Relaxed surfaces of Ga5Al3As8 (P-4)

Miller indices refer to the conventional cell with roughly a = 5.6 Å, c = 11.3 Å. A slab's termination, or an adsorbate's site, needn't be the most stable one. Unless it was free, the lattice is the bulk crystal's, which may come from another functional.

A (110) slab (9 Al, 24 As and 15 Ga atoms), relaxed in r2SCAN with the first 16 atoms held:
48
Lattice="8.0258 0 0 0 11.3299 0 0 0 23.9743" pbc="T T F"
As 0.001 1.417 10.986
As 4.012 1.417 10.983
Al 2.006 2.832 10.984
Ga 6.019 2.829 10.984
As 0 7.082 10.986
As 4.013 7.082 10.983
Ga 2.006 8.501 10.984
Al 6.019 8.498 10.984
Ga 0 0 12.991
Ga 4.013 0 12.991
As 2.005 4.248 12.991
As 6.021 4.248 12.99
Al 0 5.665 12.991
Ga 4.013 5.665 12.991
As 2.005 9.913 12.991
As 6.02 9.913 12.99
As 0.005 1.257 6.754
As 4.011 1.258 6.761
As 4.017 6.932 6.769
As 8.022 6.921 6.756
Ga 2.006 2.442 7.413
Al 6.023 2.436 7.428
Al 2.004 8.1 7.431
Ga 6.024 8.109 7.419
Ga 4.015 0.043 8.913
Ga 8.024 0.046 8.912
Ga 0.002 5.707 8.913
Al 4.011 5.709 8.907
As 2.009 4.28 8.988
As 6.017 4.283 8.986
As 2.005 9.95 8.986
As 6.021 9.947 8.99
As 4.017 1.455 14.985
As 8.023 1.458 14.978
As 0.002 7.118 14.981
As 4.01 7.118 14.991
Ga 2.009 2.872 15.063
Al 6.017 2.881 15.069
Al 2.006 8.543 15.066
Ga 6.019 8.54 15.058
Al 4.013 5.266 16.541
Ga -0.001 10.944 16.54
Ga 4.014 10.94 16.544
Ga 0.004 5.275 16.551
As 2.003 4.09 17.217
As 6.025 4.1 17.21
As 2.006 9.767 17.208
As 6.02 9.758 17.211

A (102) slab (9 Al, 24 As and 15 Ga atoms), relaxed in r2SCAN with the first 16 atoms held:
48
Lattice="5.6751 0 0 0 16.0372 0 0 0 23.9655" pbc="T T F"
Ga 2.838 1.98 10.981
As 1.42 3.984 10.982
Al 2.838 5.989 10.981
As 1.42 7.994 10.979
Al 2.838 9.998 10.981
As 1.42 12.003 10.982
Ga 2.838 14.01 10.983
As 1.419 16.013 10.98
As 4.255 1.977 12.986
Ga 0 3.978 12.983
As 4.255 5.984 12.986
Ga 0 7.99 12.986
As 4.255 9.996 12.986
Al 0 11.999 12.986
As 4.256 14.003 12.986
Ga 0 16.009 12.986
As 1.26 3.983 6.757
As 1.253 7.988 6.758
As 1.258 12.003 6.757
As 1.274 16.017 6.775
Ga 2.448 1.986 7.433
Ga 2.445 5.989 7.415
Al 2.434 9.999 7.416
Al 2.435 14.001 7.433
Ga 0.04 3.985 8.915
Ga 0.037 7.993 8.91
Ga 0.043 12.001 8.911
Al 0.045 16.01 8.907
As 4.295 1.979 8.99
As 4.285 5.989 8.986
As 4.28 9.997 8.978
As 4.29 14.007 8.981
As 1.466 3.983 14.97
As 1.454 7.993 14.988
As 1.45 11.999 14.978
As 1.457 16.008 14.979
Al 2.881 1.975 15.057
Al 2.886 5.991 15.061
Ga 2.88 9.996 15.058
Ga 2.876 14.003 15.053
Ga 5.288 3.982 16.522
Al 5.275 7.998 16.537
Ga 5.283 16.003 16.533
Ga 5.286 11.999 16.552
As 4.114 1.978 17.195
As 4.112 5.982 17.197
As 4.093 10.001 17.212
As 4.096 14.005 17.208

A (001) slab (3 Al, 8 As and 5 Ga atoms), relaxed in r2SCAN with the first 6 atoms held:
16
Lattice="5.6751 0 0 0 5.6751 0 0 0 25.2699" pbc="T T F"
As 4.255 1.42 11.218
As 1.42 4.255 11.218
Ga 0 0 12.635
Al 2.838 2.838 12.635
As 1.42 1.42 14.052
As 4.255 4.255 14.052
Ga 2.838 2.838 8.132
As 1.226 1.229 8.267
As 4.449 4.446 8.267
Ga 2.838 0 9.784
Al 0 2.838 9.777
Al 2.838 0 15.494
Ga 0 2.838 15.486
As 4.062 1.609 17.003
As 1.613 4.066 17.003
Ga 0 0 17.136

A (103) slab (12 Al, 32 As and 20 Ga atoms), relaxed in r2SCAN with the first 26 atoms held:
64
Lattice="5.6751 0 0 0 20.4505 0 0 0 27.302" pbc="T T F"
Al 2.838 0.776 11.292
Ga 0 11.001 11.292
As 1.42 2.742 11.687
As 4.255 12.968 11.686
Ga 2.838 4.71 12.081
Ga 0 14.931 12.076
As 1.419 6.674 12.47
As 4.255 16.897 12.471
Ga 2.838 8.639 12.865
Ga 0 18.864 12.865
As 4.255 0.381 13.258
As 1.42 10.605 13.258
Al 0 2.346 13.651
Al 2.838 12.571 13.65
As 4.256 4.31 14.044
As 1.42 14.537 14.042
Ga 0 6.277 14.437
Al 2.838 16.502 14.437
As 4.255 8.243 14.83
As 1.42 18.468 14.831
Ga 0 10.207 15.22
Ga 2.838 20.436 15.225
As 1.419 1.95 15.614
As 4.255 12.173 15.615
Ga 2.838 3.915 16.009
Ga 0 14.14 16.009
As 1.993 19.412 7.231
As 1.332 3.377 7.531
Al 2.549 1.273 7.917
As 1.284 7.416 8.326
As 3.856 17.982 8.346
Al 2.453 5.284 8.56
Ga 4.475 15.296 8.599
Ga 0.087 19.504 8.909
As 1.222 11.393 9.124
As 4.427 1.115 9.388
Ga 2.432 9.297 9.36
Ga 0.076 3.134 9.651
Ga 2.501 13.279 9.985
As 1.244 15.393 9.98
As 4.3 5.072 10.106
Al 0.047 7.055 10.424
Al 2.783 17.318 10.513
As 4.285 9.008 10.899
As 1.391 19.253 10.967
As 4.234 16.116 16.33
As 1.448 5.905 16.403
Al 5.62 18.051 16.788
Al 2.881 7.86 16.875
As 1.475 9.854 17.182
Ga 5.346 1.628 17.323
As 4.073 19.971 17.323
Al 2.922 11.792 17.659
Ga 5.268 5.619 17.94
As 1.601 13.808 17.915
As 4.063 3.519 18.174
Ga 2.93 15.873 18.392
Ga 5.306 9.624 18.732
Ga 1.634 20.077 18.697
As 4.122 7.501 18.978
As 1.021 17.395 18.955
Al 5.387 13.66 19.368
As 4.189 11.54 19.758
As 4.837 15.97 20.07

A (110) slab (18 Al, 48 As and 30 Ga atoms), relaxed in r2SCAN:
96
Lattice="8.0258 0 0 0 22.6598 0 0 0 25.9816" pbc="T T F"
As -0.001 1.318 6.734
As 4.013 1.327 6.748
As 0 6.982 6.763
As 4.01 6.997 6.775
Ga 2.001 2.432 7.408
Al 6.024 2.434 7.446
Ga 6.024 8.108 7.419
Al 1.999 8.112 7.461
As 6.025 15.543 8.736
As 2.001 15.556 8.733
As 6.018 21.149 8.674
As 2.007 21.157 8.673
Ga 4.019 22.549 8.814
Ga 8.018 22.55 8.812
Ga 0.004 5.702 8.926
Al 4.008 5.712 8.916
As 2.01 4.313 8.993
As 6.015 4.319 9.007
As 2.003 10.007 8.994
As 6.021 9.996 8.986
Al 4.012 16.738 9.423
Ga 8.024 16.75 9.428
Ga 4.015 11.228 9.486
Ga 8.023 11.236 9.491
Ga 2.007 20.016 10.774
Al 6.02 20.005 10.778
As 0.002 1.469 10.861
As 4.01 1.467 10.858
Al 2.008 14.378 10.873
Ga 6.016 14.383 10.896
Al 2.007 2.879 11.017
Ga 6.018 2.868 11.031
As 4.017 7.145 10.955
As 8.022 7.151 10.958
As 0.001 18.574 11.004
As 4.013 18.572 10.985
Ga 2.008 8.54 11.148
Al 6.018 8.558 11.113
As 0.001 12.946 11.111
As 4.011 12.941 11.103
Ga 0.006 0.098 12.854
Ga 4.007 0.098 12.853
As 2.006 21.335 12.917
As 6.019 21.342 12.902
As 6.019 4.344 13.011
As 2.005 4.353 12.993
Ga 4.015 5.779 13.017
Al 8.022 5.777 13.007
As 2.006 15.674 12.971
As 6.021 15.683 12.989
Al 0.004 17.107 12.974
Ga 4.01 17.109 12.965
As 2.006 10.013 13.079
As 6.02 10.005 13.064
Ga 4.019 11.428 13.128
Ga 8.02 11.428 13.127
Ga 6.018 19.87 14.834
As 4.015 1.611 14.879
As 8.025 1.616 14.87
Al 2.008 19.887 14.869
As -0.001 7.244 14.978
As 4.013 7.242 14.996
Ga 2.008 14.198 14.95
Al 6.019 14.209 14.965
As 0.004 18.481 15.024
As 4.009 18.475 15.027
Al 6.017 3.048 15.108
Ga 2.01 3.053 15.086
As 4.015 12.797 15.124
As 8.024 12.799 15.12
Al 2.006 8.675 15.204
Ga 6.019 8.686 15.208
Ga 0.003 22.566 16.49
Ga 4.011 22.558 16.495
Ga 0.001 5.42 16.554
Al 4.014 5.408 16.558
As 2.01 15.649 16.974
As 6.016 15.643 16.988
As 2.004 21.325 16.996
As 6.023 21.337 16.988
Al 4.018 17.042 17.066
Ga 8.022 17.032 17.055
As 2.001 4.213 17.246
As 6.025 4.226 17.249
Ga 0.007 11.22 17.17
Ga 4.007 11.219 17.168
As 2.008 9.819 17.308
As 6.019 9.827 17.309
Al 2.001 13.764 18.536
Al 6.026 19.442 18.521
Ga 6.025 13.762 18.574
Ga 2.001 19.438 18.562
As 0.001 12.648 19.247
As 4.013 12.657 19.233
As 0 18.312 19.218
As 4.016 18.327 19.207
